Relaxed point defects in Be2GaCuTe4 (I-4)

Each is one defect in a periodic cell, named by the atoms that it adds and removes. Nearby atoms may have rearranged, and its site needn't be the most stable one. Unless it was free, the lattice is the bulk crystal's, which may come from another functional.

One Te vacancy (Be12Cu6Ga6Te23, charge +2), loosely relaxed in r2SCAN+rVV10:
47
Lattice="2.9082 -8.7245 -5.7949 2.9082 8.7245 -5.7949 8.7245 -2.9082 5.7949" pbc="T T T"
Be 5.801 -2.89 -8.756
Cu 9.011 -0.244 -8.401
Be 5.533 3.211 -8.357
Te 4.335 -4.257 -7.322
Te 7.239 -1.548 -7.295
Te 4.29 1.55 -7.272
Ga 6.247 -5.51 -6.145
Be 2.95 -2.888 -5.807
Be 8.741 -2.848 -5.817
Ga 5.825 0.045 -5.758
Ga 11.609 -0.028 -5.782
Be 8.721 2.897 -5.767
Ga 5.813 5.795 -5.737
Te 7.432 -4.266 -4.261
Te 13.173 -4.312 -4.316
Te 4.244 -1.474 -4.315
Te 10.038 -1.457 -4.293
Te 7.378 1.524 -4.268
Te 4.212 4.317 -4.305
Be 2.87 -0.005 -2.963
Be 8.762 -5.817 -2.911
Cu 5.8 -2.869 -2.9
Cu 11.598 -2.89 -2.924
Be 8.708 0.019 -2.888
Cu 5.763 2.922 -2.846
Te 10.199 -10.285 -1.521
Te 7.262 -7.104 -1.481
Te 4.422 -4.46 -1.473
Te 10.236 -4.488 -1.5
Te 1.478 -1.384 -1.514
Te 7.263 -1.358 -1.488
Te 4.401 1.232 -1.5
Te 10.2 1.347 -1.492
Te 7.232 4.496 -1.487
Be 11.333 5.441 -0.35
Ga 8.735 -2.944 -0.004
Be 5.874 -0.035 0.003
Be 11.585 -0.006 -0.001
Ga 8.683 2.887 -0.006
Te 10.356 -7.281 1.431
Te 7.177 -4.424 1.501
Te 4.504 -1.43 1.462
Te 10.275 -1.432 1.479
Te 7.142 1.407 1.499
Cu 8.765 -5.871 2.879
Be 5.818 -2.935 2.866
Cu 8.73 -0.011 2.871

One Te vacancy (Be12Cu6Ga6Te23, charge -2), relaxed in r2SCAN+rVV10:
47
Lattice="2.9082 -8.7245 -5.7949 2.9082 8.7245 -5.7949 8.7245 -2.9082 5.7949" pbc="T T T"
Be 5.776 -2.995 -8.639
Cu 8.872 -0.111 -8.618
Be 5.661 3.173 -8.454
Te 7.271 -1.525 -7.335
Te 4.346 1.578 -7.284
Te 4.386 -4.299 -7.154
Be 2.957 -2.91 -5.817
Be 8.719 -2.884 -5.81
Ga 5.848 0.019 -5.762
Be 2.912 2.939 -5.785
Ga 5.36 -6.337 -5.23
Te 7.374 -4.353 -4.463
Te 13.233 -4.322 -4.262
Te 4.253 -1.462 -4.298
Te 10.059 -1.445 -4.34
Te 7.393 1.523 -4.275
Te 4.235 4.32 -4.281
Be 8.683 -5.704 -2.983
Cu 5.916 -2.895 -2.994
Cu 11.613 -2.871 -2.927
Be 8.74 -0.005 -2.912
Be 2.962 0.077 -2.894
Cu 5.788 2.902 -2.821
Te 7.09 -6.975 -1.642
Te 4.551 -4.548 -1.582
Te 1.406 -1.272 -1.562
Te 10.232 -4.479 -1.508
Te 7.257 -1.327 -1.496
Te 10.208 1.366 -1.482
Te 7.279 4.508 -1.501
Te 4.345 1.36 -1.39
Ga 8.714 -8.688 -0.244
Be 11.477 5.542 -0.219
Ga 2.944 -2.926 -0.118
Be 5.811 -5.812 -0.017
Ga 8.77 -2.891 -0.025
Be 5.82 0.016 -0.028
Ga 8.702 2.922 0.041
Te 7.179 -4.415 1.439
Te 10.355 -7.254 1.465
Te 4.558 -1.427 1.482
Te 10.327 -1.379 1.468
Te 7.135 1.417 1.518
Cu 8.746 -5.846 2.861
Be 5.89 -2.918 2.879
Cu 8.791 0.074 2.906
Te 7.461 -1.661 4.25

One Te vacancy (Be12Cu6Ga6Te23, charge +1, atomic moments summing to 0.5 μB), relaxed in r2SCAN+rVV10:
47
Lattice="2.9082 -8.7245 -5.7949 2.9082 8.7245 -5.7949 8.7245 -2.9082 5.7949" pbc="T T T"
Be 5.808 -2.932 -8.706
Cu 9.001 -0.195 -8.45
Be 5.565 3.205 -8.39
Te 4.369 -4.273 -7.263
Te 7.262 -1.539 -7.319
Te 4.314 1.555 -7.28
Be 2.964 -2.889 -5.854
Be 8.704 -2.896 -5.836
Ga 5.837 0.024 -5.77
Ga 11.605 -0.03 -5.785
Be 8.73 2.908 -5.785
Ga 5.808 5.801 -5.739
Ga 5.728 -5.953 -5.636
Te 7.401 -4.32 -4.332
Te 13.197 -4.328 -4.305
Te 4.257 -1.478 -4.319
Te 10.031 -1.486 -4.317
Te 7.394 1.514 -4.29
Te 4.23 4.311 -4.296
Be 8.757 -5.766 -2.947
Cu 5.859 -2.883 -2.934
Cu 11.618 -2.884 -2.937
Be 2.948 0.032 -2.935
Be 8.724 0.011 -2.904
Cu 5.814 2.92 -2.876
Te 10.217 -10.271 -1.526
Te 7.282 -7.088 -1.495
Te 10.241 -4.47 -1.509
Te 4.431 -4.44 -1.489
Te 1.491 -1.36 -1.523
Te 7.261 -1.333 -1.497
Te 4.385 1.349 -1.484
Te 10.209 1.352 -1.499
Te 7.248 4.501 -1.504
Be 11.354 5.46 -0.333
Be 5.837 0.022 -0.062
Ga 8.753 -2.906 -0.025
Be 11.602 0.003 -0.004
Ga 8.688 2.897 -0.008
Te 10.354 -7.268 1.424
Te 4.514 -1.409 1.445
Te 7.186 -4.403 1.48
Te 10.295 -1.413 1.49
Te 7.142 1.414 1.482
Cu 8.77 -5.851 2.874
Be 5.829 -2.917 2.861
Cu 8.752 0.041 2.879

One Te vacancy (Be12Cu6Ga6Te23, charge -1, atomic moments summing to 0.6 μB), relaxed in r2SCAN+rVV10:
47
Lattice="2.9082 -8.7245 -5.7949 2.9082 8.7245 -5.7949 8.7245 -2.9082 5.7949" pbc="T T T"
Be 5.784 -2.981 -8.655
Cu 8.9 -0.083 -8.593
Be 5.663 3.158 -8.473
Te 7.281 -1.522 -7.352
Te 4.346 1.573 -7.299
Te 4.408 -4.311 -7.171
Be 2.98 -2.9 -5.855
Be 8.691 -2.908 -5.827
Ga 5.853 0.017 -5.779
Ga 5.375 -6.317 -5.229
Te 7.362 -4.367 -4.422
Te 13.226 -4.329 -4.29
Te 4.263 -1.462 -4.314
Te 10.039 -1.474 -4.338
Te 7.396 1.522 -4.289
Te 4.24 4.31 -4.288
Be 8.72 -5.719 -2.977
Cu 5.897 -2.895 -2.975
Cu 11.625 -2.875 -2.941
Be 8.734 0.004 -2.915
Be 2.979 0.067 -2.903
Cu 5.789 2.892 -2.834
Te 7.203 -7.032 -1.559
Te 10.292 -10.314 -1.537
Te 4.483 -4.48 -1.533
Te 10.245 -4.47 -1.516
Te 1.453 -1.317 -1.548
Te 7.256 -1.324 -1.502
Te 10.216 1.36 -1.5
Te 7.264 4.503 -1.509
Te 4.334 1.375 -1.399
Be 11.424 5.514 -0.282
Ga 8.708 -8.72 -0.096
Be 5.821 0.037 -0.059
Be 5.814 -5.808 -0.016
Ga 2.923 -2.915 -0.014
Ga 8.772 -2.888 -0.031
Be 11.63 0.018 -0.005
Ga 8.7 2.91 0.012
Te 10.363 -7.245 1.441
Te 7.18 -4.393 1.449
Te 4.538 -1.403 1.466
Te 10.32 -1.39 1.481
Te 7.148 1.419 1.498
Cu 8.755 -5.837 2.856
Be 5.857 -2.908 2.874
Cu 8.788 0.075 2.902

One Ga vacancy (Be12Cu6Ga5Te24, charge -3), relaxed in r2SCAN+rVV10:
47
Lattice="2.9082 -8.7245 -5.7949 2.9082 8.7245 -5.7949 8.7245 -2.9082 5.7949" pbc="T T T"
Be 5.811 -0.011 -11.568
Be 5.923 -2.892 -8.649
Cu 8.681 -0.064 -8.637
Be 5.724 2.887 -8.638
Te 4.342 -4.237 -7.279
Te 7.216 -1.537 -7.19
Te 4.423 1.527 -7.196
Be 8.682 -2.868 -5.89
Be 2.979 2.874 -5.886
Ga 5.814 -5.835 -5.793
Ga 11.613 0.007 -5.754
Ga 5.823 5.794 -5.786
Be 2.943 -2.848 -5.746
Be 8.665 2.851 -5.737
Te 4.281 -1.401 -4.406
Te 7.342 1.385 -4.418
Te 4.233 -7.305 -4.276
Te 7.383 -4.319 -4.315
Te 13.213 -4.333 -4.268
Te 10.044 -1.508 -4.313
Te 4.254 4.305 -4.308
Be 2.932 -0.089 -2.968
Be 8.704 0.082 -2.98
Cu 5.895 2.859 -2.956
Be 8.71 -5.805 -2.903
Cu 5.744 -2.872 -2.946
Cu 11.668 -2.829 -2.86
Te 10.205 -10.289 -1.481
Te 7.24 -7.159 -1.491
Te 4.396 -4.48 -1.492
Te 10.206 -4.458 -1.501
Te 1.422 -1.331 -1.47
Te 7.247 -1.331 -1.532
Te 4.386 1.334 -1.524
Te 10.222 1.325 -1.492
Te 7.248 4.469 -1.493
Ga 8.726 -2.88 -0.002
Be 5.82 -0.006 -0.042
Ga 8.764 2.919 -0.021
Te 10.308 -7.217 1.474
Te 7.148 -4.392 1.478
Te 4.489 -1.402 1.484
Te 10.314 -1.41 1.482
Te 7.149 1.431 1.475
Cu 8.727 -5.808 2.901
Be 5.813 -2.911 2.888
Cu 8.739 0.007 2.895

One Ga vacancy (Be12Cu6Ga5Te24, charge -2, atomic moments summing to 0.7 μB), relaxed in r2SCAN+rVV10:
47
Lattice="2.9082 -8.7245 -5.7949 2.9082 8.7245 -5.7949 8.7245 -2.9082 5.7949" pbc="T T T"
Be 5.814 -0.01 -11.579
Cu 8.686 -0.057 -8.652
Be 5.908 -2.892 -8.642
Be 5.754 2.889 -8.64
Te 4.341 -4.243 -7.287
Te 7.24 -1.532 -7.21
Te 4.387 1.532 -7.233
Ga 5.815 -5.834 -5.804
Be 8.681 -2.874 -5.85
Ga 11.623 0.018 -5.76
Be 2.97 2.872 -5.843
Ga 5.821 5.798 -5.787
Be 2.955 -2.858 -5.743
Be 8.676 2.86 -5.734
Te 4.298 -1.377 -4.445
Te 7.341 1.373 -4.449
Te 4.237 -7.306 -4.288
Te 7.374 -4.318 -4.314
Te 13.213 -4.336 -4.281
Te 10.043 -1.491 -4.304
Te 4.267 4.301 -4.296
Cu 5.74 -2.856 -2.955
Be 2.941 -0.094 -2.96
Cu 5.904 2.843 -2.96
Be 8.708 -5.809 -2.897
Cu 11.657 -2.85 -2.87
Be 8.693 0.086 -2.946
Be 8.718 5.814 -2.897
Te 10.2 -10.287 -1.478
Te 7.237 -7.158 -1.491
Te 4.402 -4.468 -1.496
Te 10.201 -4.464 -1.498
Te 1.426 -1.336 -1.477
Te 7.239 -1.328 -1.523
Te 4.39 1.329 -1.526
Te 10.233 1.328 -1.488
Te 7.237 4.465 -1.496
Ga 8.722 -2.884 0.002
Be 5.812 -0.002 -0.032
Ga 8.752 2.912 -0.013
Te 10.309 -7.214 1.486
Te 7.148 -4.39 1.483
Te 4.486 -1.408 1.488
Te 10.314 -1.414 1.486
Te 7.149 1.427 1.478
Cu 8.725 -5.807 2.898
Cu 8.732 0.001 2.896

One interstitial Te atom (Be12Cu6Ga6Te25, charge -2), loosely relaxed in r2SCAN+rVV10:
49
Lattice="2.9082 -8.7245 -5.7949 2.9082 8.7245 -5.7949 8.7245 -2.9082 5.7949" pbc="T T T"
Be 5.883 -2.901 -8.768
Te 4.381 -4.229 -7.375
Te 7.356 -1.578 -7.325
Te 4.421 1.489 -7.299
Be 2.99 -2.915 -5.876
Be 8.757 -2.912 -5.922
Ga 5.858 -5.778 -5.838
Ga 5.898 -0.055 -5.819
Ga 5.732 5.69 -5.805
Be 8.653 2.876 -5.707
Ga 10.746 -4.966 -4.7
Te 7.363 -4.236 -4.363
Te 10.107 -1.568 -4.383
Te 4.342 -7.266 -4.337
Te 13.461 -4.269 -4.348
Te 4.307 -1.538 -4.324
Te 4.203 4.209 -4.34
Te 7.403 1.413 -4.236
Te 9.409 -7.816 -3.782
Be 8.8 -5.655 -3.033
Cu 11.718 -2.989 -2.977
Cu 5.868 -8.683 -2.874
Be 2.945 -5.857 -2.936
Be 3.009 -0.075 -2.911
Be 8.842 -0.09 -2.944
Cu 5.839 2.895 -2.896
Be 8.696 5.827 -2.876
Cu 5.822 -2.929 -2.835
Te 10.582 1.178 -1.857
Te 4.384 -4.531 -1.483
Te 10.218 -4.448 -1.452
Te 7.277 -1.371 -1.473
Te 1.488 -1.349 -1.517
Te 4.431 1.321 -1.489
Te 7.261 4.484 -1.527
Te 10.259 -10.36 -1.445
Te 7.192 -7.057 -1.396
Be 11.683 -0.09 -0.117
Ga 8.734 -8.718 -0.036
Be 5.683 -0.132 0.005
Be 0.121 0.025 0.001
Ga 8.726 -2.938 0.065
Te 8.733 1.405 0.312
Te 10.418 -7.252 1.388
Te 7.104 -4.386 1.52
Te 4.351 -1.557 1.454
Te 10.403 -1.526 1.499
Cu 8.887 -5.714 2.712
Cu 8.81 -0.08 2.9

One interstitial Te atom (Be12Cu6Ga6Te25, charge -1, atomic moments summing to 0.7 μB), loosely relaxed in r2SCAN+rVV10:
49
Lattice="2.9082 -8.7245 -5.7949 2.9082 8.7245 -5.7949 8.7245 -2.9082 5.7949" pbc="T T T"
Be 5.896 -2.923 -8.753
Te 4.377 -4.225 -7.373
Te 4.407 1.414 -7.362
Te 7.342 -1.59 -7.309
Be 2.985 -2.924 -5.868
Be 8.751 -2.867 -5.891
Be 2.998 2.75 -5.932
Ga 5.889 -5.739 -5.838
Ga 5.889 -0.059 -5.805
Ga 5.731 5.676 -5.809
Be 8.628 2.888 -5.668
Ga 10.984 -4.855 -4.837
Te 13.578 -4.245 -4.389
Te 10.105 -1.528 -4.372
Te 4.384 -7.242 -4.349
Te 7.402 -4.238 -4.325
Te 4.302 -1.541 -4.323
Te 4.216 4.184 -4.34
Te 7.383 1.417 -4.217
Te 9.344 -7.722 -3.808
Cu 11.68 -3.105 -3.081
Cu 5.846 -8.721 -2.888
Be 2.957 -5.882 -2.942
Be 2.999 -0.063 -2.929
Be 8.833 -0.069 -2.914
Cu 5.838 2.894 -2.858
Be 8.739 5.831 -2.865
Be 8.544 -5.749 -2.807
Cu 5.825 -2.92 -2.83
Te 10.582 1.169 -1.801
Te 10.302 -10.321 -1.488
Te 4.385 -4.54 -1.48
Te 10.185 -4.507 -1.489
Te 1.507 -1.349 -1.525
Te 4.408 1.323 -1.491
Te 7.234 4.541 -1.518
Te 7.262 -1.348 -1.444
Te 7.114 -7.126 -1.334
Ga 8.78 -8.729 -0.039
Ga 8.711 -2.952 0.037
Be 5.619 -0.128 0.022
Be 0.183 0.089 -0.044
Te 8.698 1.451 0.344
Te 10.429 -7.263 1.4
Te 7.127 -4.404 1.532
Te 4.35 -1.585 1.472
Te 10.384 -1.54 1.461
Cu 8.901 -5.745 2.737
Cu 8.814 0.029 2.767

One interstitial Be atom (Be13Cu6Ga6Te24, charge +1, atomic moments summing to 0.6 μB), loosely relaxed in r2SCAN+rVV10:
49
Lattice="2.9082 -8.7245 -5.7949 2.9082 8.7245 -5.7949 8.7245 -2.9082 5.7949" pbc="T T T"
Cu 8.736 0.01 -8.656
Be 5.811 2.919 -8.669
Be 5.789 -2.915 -8.639
Te 4.307 -4.257 -7.267
Te 7.293 -1.573 -7.303
Te 4.322 1.543 -7.312
Ga 5.806 -5.799 -5.769
Be 8.678 -2.898 -5.834
Ga 5.786 -0.041 -5.83
Be 2.95 -8.666 -5.734
Ga 11.649 0.013 -5.743
Be 8.745 2.881 -5.738
Te 13.225 -4.398 -4.377
Te 4.167 4.361 -4.398
Te 7.399 -4.325 -4.31
Te 4.236 -1.523 -4.301
Te 10.043 -1.518 -4.336
Te 7.345 1.467 -4.319
Te 4.264 -7.28 -4.249
Be 8.643 -0.082 -2.998
Be 2.952 0.026 -2.999
Be 8.659 -5.846 -2.876
Cu 5.826 -2.921 -2.893
Cu 11.573 -2.909 -2.88
Cu 5.799 2.865 -2.901
Cu 11.631 2.901 -2.655
Te 7.102 4.585 -1.611
Te 4.45 -4.522 -1.479
Te 10.193 -4.522 -1.502
Te 7.235 -1.355 -1.475
Te 4.346 1.344 -1.504
Te 10.231 -10.306 -1.421
Te 7.227 -7.166 -1.423
Te 1.527 -1.314 -1.383
Te 10.128 1.245 -1.444
Be 11.592 2.879 -0.239
Be 11.601 -5.834 0.014
Ga 8.715 -2.961 0.005
Be 11.59 -0.114 -0.044
Be 5.798 0.004 -0.028
Ga 8.439 2.895 -0.025
Ga 3.118 -2.927 0.08
Te 4.553 -1.353 1.548
Te 10.26 -1.444 1.495
Te 10.281 -7.206 1.567
Te 7.172 -4.42 1.576
Te 7.034 1.333 1.577
Be 5.847 -2.88 2.924
Cu 8.711 -0.019 2.927

One interstitial Ga atom (Be12Cu6Ga7Te24, charge +3), relaxed in r2SCAN+rVV10:
49
Lattice="2.9082 -8.7245 -5.7949 2.9082 8.7245 -5.7949 8.7245 -2.9082 5.7949" pbc="T T T"
Cu 8.732 0.005 -8.653
Be 5.811 2.922 -8.676
Be 5.76 -2.935 -8.577
Te 7.282 -1.571 -7.307
Te 4.334 1.558 -7.31
Te 4.286 -4.277 -7.231
Be 2.943 -8.591 -5.76
Ga 5.803 -5.802 -5.758
Be 8.653 -2.937 -5.83
Ga 5.781 -0.046 -5.829
Ga 11.628 0.032 -5.757
Be 8.763 2.887 -5.757
Te 10.033 -1.534 -4.378
Te 7.349 1.455 -4.359
Te 13.132 -4.358 -4.305
Te 7.386 -4.337 -4.297
Te 4.254 -1.524 -4.32
Te 4.233 4.323 -4.303
Te 4.265 -7.279 -4.24
Be 8.553 -0.175 -3.095
Be 3.031 0.089 -3.081
Be 8.674 -5.83 -2.883
Cu 5.809 -2.929 -2.894
Cu 11.493 -2.834 -2.798
Cu 5.889 2.803 -2.827
Cu 11.626 2.909 -2.691
Te 7.192 4.524 -1.552
Te 7.233 -7.16 -1.455
Te 4.437 -4.514 -1.477
Te 10.199 -4.537 -1.49
Te 7.229 -1.378 -1.473
Te 9.995 1.206 -1.504
Te 4.353 1.341 -1.484
Te 10.213 -10.275 -1.444
Te 1.604 -1.213 -1.437
Ga 11.603 2.897 -0.238
Be 11.593 -5.838 0.031
Ga 8.734 -2.96 -0.006
Be 11.559 -0.134 -0.042
Be 5.816 -0.009 -0.023
Ga 8.458 2.874 0.01
Ga 3.14 -2.898 0.056
Te 10.254 -1.431 1.492
Te 10.264 -7.218 1.583
Te 7.187 -4.414 1.56
Te 4.539 -1.369 1.566
Te 7.082 1.364 1.556
Be 5.875 -2.892 2.914
Cu 8.718 -0.007 2.919

Te in place of one Cu atom (Be12Cu5Ga6Te25, charge +3), loosely relaxed in r2SCAN+rVV10:
48
Lattice="2.9082 -8.7245 -5.7949 2.9082 8.7245 -5.7949 8.7245 -2.9082 5.7949" pbc="T T T"
Be 5.798 2.908 -8.692
Be 5.736 -2.84 -8.607
Te 4.293 -4.248 -7.286
Te 7.308 -1.57 -7.314
Te 4.335 1.585 -7.268
Ga 5.737 -0.086 -5.851
Ga 5.712 -5.726 -5.688
Be 8.656 -2.846 -5.749
Te 7.649 1.234 -4.487
Te 4.005 4.595 -4.49
Te 4.22 -7.314 -4.263
Te 7.397 -4.318 -4.299
Te 13.202 -4.286 -4.292
Te 4.228 -1.53 -4.307
Te 10.089 -1.506 -4.297
Be 2.828 -0.056 -3.03
Cu 5.824 -8.707 -2.889
Be 8.73 -5.804 -2.913
Cu 5.808 -2.917 -2.894
Te 5.816 2.902 -2.882
Cu 11.635 -2.906 -2.849
Be 8.773 -0.093 -2.813
Te 10.227 -10.275 -1.469
Te 7.273 -7.157 -1.519
Te 4.399 -4.503 -1.493
Te 10.201 -4.486 -1.501
Te 7.23 -1.363 -1.485
Te 1.417 -1.336 -1.505
Te 10.207 1.347 -1.521
Te 4.142 1.123 -1.31
Te 7.464 4.688 -1.303
Be 5.903 -5.772 -0.067
Ga 3.004 -2.837 -0.074
Be 11.571 -0.046 -0.056
Ga 8.732 -8.701 0.013
Be 11.596 -5.825 -0.015
Ga 8.732 -2.929 -0.022
Be 5.871 -0.061 0.032
Be 0.016 0.012 -0.006
Ga 8.807 2.818 0.107
Te 10.303 -7.235 1.501
Te 7.173 -4.401 1.486
Te 4.486 -1.414 1.522
Te 10.269 -1.409 1.463
Te 7.133 1.415 1.493
Be 5.916 -2.852 2.811
Cu 8.732 -5.82 2.879
Cu 8.719 0.001 2.879

Te in place of one Cu atom (Be12Cu5Ga6Te25, charge +1), loosely relaxed in r2SCAN+rVV10:
48
Lattice="2.9082 -8.7245 -5.7949 2.9082 8.7245 -5.7949 8.7245 -2.9082 5.7949" pbc="T T T"
Be 5.835 -2.917 -8.736
Be 5.778 2.926 -8.699
Te 4.309 -4.198 -7.313
Te 7.289 -1.569 -7.319
Te 4.286 1.614 -7.299
Ga 5.7 -0.047 -5.904
Ga 5.752 5.806 -5.79
Ga 5.697 -5.708 -5.722
Be 8.65 -2.81 -5.74
Te 7.654 1.239 -4.624
Te 4.171 4.353 -4.362
Te 4.2 -7.292 -4.276
Te 7.373 -4.294 -4.304
Te 13.259 -4.308 -4.268
Te 4.205 -1.481 -4.319
Te 10.118 -1.523 -4.27
Be 2.783 -0.033 -2.999
Cu 5.81 -8.705 -2.903
Be 8.733 -5.79 -2.933
Cu 5.787 -2.878 -2.904
Cu 11.674 -2.942 -2.885
Be 8.769 -0.059 -2.886
Cu 11.608 2.896 -2.933
Te 6.347 2.445 -2.388
Te 10.248 -10.24 -1.501
Te 7.273 -7.136 -1.543
Te 10.189 -4.462 -1.506
Te 4.352 -4.447 -1.514
Te 1.372 -1.351 -1.515
Te 7.217 -1.325 -1.499
Te 10.187 1.348 -1.528
Te 4.07 1.116 -1.261
Te 7.491 4.78 -1.236
Be 5.867 -5.728 -0.124
Ga 8.721 -8.711 -0.004
Be 11.596 -5.8 -0.031
Ga 8.707 -2.899 -0.026
Be 5.79 -0.072 0.048
Be 11.594 0.046 -0.036
Ga 8.802 2.873 0.084
Te 10.259 -1.384 1.445
Te 10.289 -7.222 1.47
Te 7.143 -4.391 1.469
Te 4.448 -1.462 1.521
Te 7.113 1.429 1.47
Be 5.895 -2.844 2.838
Cu 8.722 0.052 2.867
Be 8.717 -2.898 5.774

Te in place of one Cu atom (Be12Cu5Ga6Te25, charge +2, atomic moments summing to 0.6 μB), relaxed in r2SCAN+rVV10:
48
Lattice="2.9082 -8.7245 -5.7949 2.9082 8.7245 -5.7949 8.7245 -2.9082 5.7949" pbc="T T T"
Be 5.781 2.925 -8.699
Be 5.825 -2.913 -8.635
Te 4.28 -4.207 -7.299
Te 7.307 -1.563 -7.298
Te 4.309 1.6 -7.294
Ga 5.712 -0.061 -5.881
Ga 5.671 -5.701 -5.695
Be 8.66 -2.812 -5.72
Te 7.679 1.239 -4.623
Te 4.152 4.396 -4.371
Te 4.204 -7.301 -4.26
Te 7.376 -4.303 -4.304
Te 13.28 -4.337 -4.274
Te 4.203 -1.494 -4.317
Te 10.135 -1.518 -4.272
Be 2.76 -0.073 -3.002
Cu 5.816 -8.703 -2.893
Be 8.729 -5.796 -2.933
Cu 11.688 -2.956 -2.876
Cu 5.792 -2.884 -2.915
Be 8.791 -0.072 -2.879
Te 6.168 2.574 -2.524
Te 10.255 -10.246 -1.49
Te 7.281 -7.146 -1.539
Te 4.377 -4.465 -1.526
Te 10.185 -4.462 -1.517
Te 1.368 -1.385 -1.49
Te 7.198 -1.307 -1.523
Te 10.203 1.355 -1.514
Te 4.004 1.1 -1.255
Te 7.502 4.795 -1.253
Be 5.894 -5.73 -0.128
Ga 8.697 -2.886 -0.061
Ga 8.732 -8.707 -0.003
Be 11.576 -5.794 -0.023
Ga 2.941 -2.899 -0.02
Be 5.781 -0.054 0.027
Be 0.009 0.011 -0.009
Be 11.588 -0.026 -0.025
Ga 8.81 2.874 0.093
Te 7.109 1.438 1.449
Te 10.288 -7.225 1.481
Te 7.163 -4.38 1.456
Te 4.464 -1.435 1.526
Te 10.236 -1.409 1.458
Be 5.922 -2.829 2.82
Cu 8.697 -5.829 2.856
Cu 8.709 0.052 2.855

Te in place of one Be atom (Be11Cu6Ga6Te25, charge +1, atomic moments summing to 0.7 μB), loosely relaxed in r2SCAN+rVV10:
48
Lattice="2.9082 -8.7245 -5.7949 2.9082 8.7245 -5.7949 8.7245 -2.9082 5.7949" pbc="T T T"
Be 5.872 -2.969 -8.573
Te 7.362 -1.575 -7.268
Te 4.377 1.618 -7.261
Te 4.371 -4.285 -7.205
Be 2.926 -2.894 -5.792
Be 8.751 -2.901 -5.767
Ga 5.901 0.037 -5.824
Ga 11.558 0.061 -5.757
Be 2.932 2.932 -5.795
Ga 5.89 5.727 -5.797
Ga 5.839 -5.851 -5.706
Te 4.34 -1.461 -4.37
Te 7.424 -4.31 -4.282
Te 10.052 -1.461 -4.268
Te 7.403 1.529 -4.276
Te 4.243 4.36 -4.297
Te 4.271 -7.292 -4.233
Te 12.893 -4.545 -3.877
Be 3.069 0.09 -3.019
Cu 5.827 -8.711 -2.881
Be 2.941 -5.799 -2.9
Be 8.705 -5.811 -2.877
Cu 5.85 -2.889 -2.899
Be 8.728 0.043 -2.879
Cu 5.845 2.974 -2.871
Cu 11.505 -2.794 -2.704
Te 1.815 -1.599 -1.855
Te 10.004 -10 -1.751
Te 7.207 -7.129 -1.475
Te 4.46 -4.502 -1.505
Te 7.251 -1.314 -1.489
Te 4.415 1.387 -1.487
Te 10.227 1.369 -1.462
Te 7.28 4.523 -1.452
Te 10.137 -4.478 -1.402
Te 11.211 5.248 -0.409
Be 5.823 -5.806 0.016
Ga 8.696 -2.863 0.045
Be 5.782 -0.018 -0.047
Ga 8.664 2.849 0.044
Te 10.316 -7.272 1.448
Te 4.412 -1.398 1.419
Te 7.122 -4.352 1.517
Te 10.327 -1.39 1.488
Te 7.062 1.393 1.479
Cu 8.702 -5.852 2.82
Be 5.715 -2.86 2.813
Cu 8.801 0.12 2.82

Cu in place of one Te atom (Be12Cu7Ga6Te23, charge -1), loosely relaxed in r2SCAN+rVV10:
48
Lattice="2.9082 -8.7245 -5.7949 2.9082 8.7245 -5.7949 8.7245 -2.9082 5.7949" pbc="T T T"
Be 5.777 2.682 -8.829
Be 5.767 -2.979 -8.64
Te 7.268 -1.504 -7.355
Te 4.293 1.541 -7.278
Te 4.428 -4.355 -7.13
Ga 5.773 5.767 -5.863
Be 2.969 -2.949 -5.804
Be 8.758 -2.834 -5.848
Ga 5.788 -0.009 -5.777
Be 14.384 -2.898 -5.579
Ga 5.798 -6.035 -5.281
Cu 4.097 -7.428 -4.392
Te 13.113 -4.417 -4.251
Te 7.517 -4.203 -4.312
Te 4.234 -1.496 -4.261
Te 10.074 -1.449 -4.327
Te 7.379 1.498 -4.316
Te 4.225 4.31 -4.308
Cu 5.786 -8.658 -3.009
Be 8.745 -5.751 -2.919
Cu 5.833 -2.934 -2.882
Cu 11.579 -2.922 -2.888
Be 8.712 0.004 -2.912
Cu 5.796 2.899 -2.894
Be 8.708 5.833 -2.892
Be 2.92 0.021 -2.833
Te 7.208 -7.115 -1.56
Te 4.33 -4.568 -1.605
Te 10.198 -10.299 -1.452
Te 7.246 -1.343 -1.478
Te 10.194 1.342 -1.497
Te 7.24 4.482 -1.499
Te 10.225 -4.505 -1.441
Te 1.371 -1.266 -1.408
Te 4.383 1.372 -1.435
Ga 8.713 -8.686 -0.035
Be 5.773 -5.811 -0.05
Ga 8.736 -2.909 0.018
Be 5.793 0.001 -0.039
Be 11.599 -0.011 0.003
Ga 8.66 2.856 0.034
Te 4.422 -1.428 1.435
Te 10.331 -7.279 1.483
Te 7.126 -4.399 1.476
Te 10.287 -1.416 1.528
Te 7.104 1.369 1.534
Cu 8.752 -5.794 2.914
Cu 8.741 0.033 2.97

Cu in place of one Te atom (Be12Cu7Ga6Te23, charge -3), relaxed in r2SCAN+rVV10:
48
Lattice="2.9082 -8.7245 -5.7949 2.9082 8.7245 -5.7949 8.7245 -2.9082 5.7949" pbc="T T T"
Be 5.875 -2.741 -8.709
Be 6.107 2.543 -8.47
Cu 7.816 0.999 -8.2
Te 4.402 -4.198 -7.377
Te 7.402 -1.492 -7.258
Te 4.309 1.584 -7.12
Be 2.947 -3.023 -5.865
Be 8.733 -2.973 -5.785
Ga 11.65 -0.069 -5.804
Ga 5.822 5.83 -5.769
Ga 5.828 -0.049 -5.75
Be 8.745 2.886 -5.745
Ga 5.347 -6.237 -5.596
Cu 3.733 -7.488 -4.402
Te 7.324 -4.428 -4.4
Te 13.595 -3.86 -4.307
Te 4.244 -1.579 -4.321
Te 10.066 -1.539 -4.271
Te 4.208 4.368 -4.28
Te 7.389 1.474 -4.239
Be 8.669 -5.847 -2.973
Cu 11.73 2.701 -2.995
Be 8.649 5.829 -2.957
Cu 5.847 -3.003 -2.91
Be 2.957 -0.047 -2.949
Be 8.753 -0.027 -2.852
Cu 11.699 -2.893 -2.848
Cu 5.786 2.925 -2.843
Te 10.182 -10.273 -1.623
Te 1.462 -1.434 -1.622
Te 7.231 -7.157 -1.464
Te 10.233 -4.552 -1.536
Te 7.227 -1.39 -1.486
Te 4.333 1.302 -1.502
Te 10.202 1.329 -1.453
Te 7.291 4.466 -1.461
Te 4.402 -4.503 -1.409
Ga 8.743 -2.967 -0.035
Be 5.704 -0.076 -0.037
Be 11.574 0.023 0.05
Ga 8.86 3.019 0.348
Te 6.999 1.327 1.445
Te 10.505 -7.504 1.471
Te 7.194 -4.437 1.522
Te 10.271 -1.455 1.499
Te 4.369 -1.363 1.525
Cu 8.715 0.084 2.837
Be 8.845 -2.827 5.456
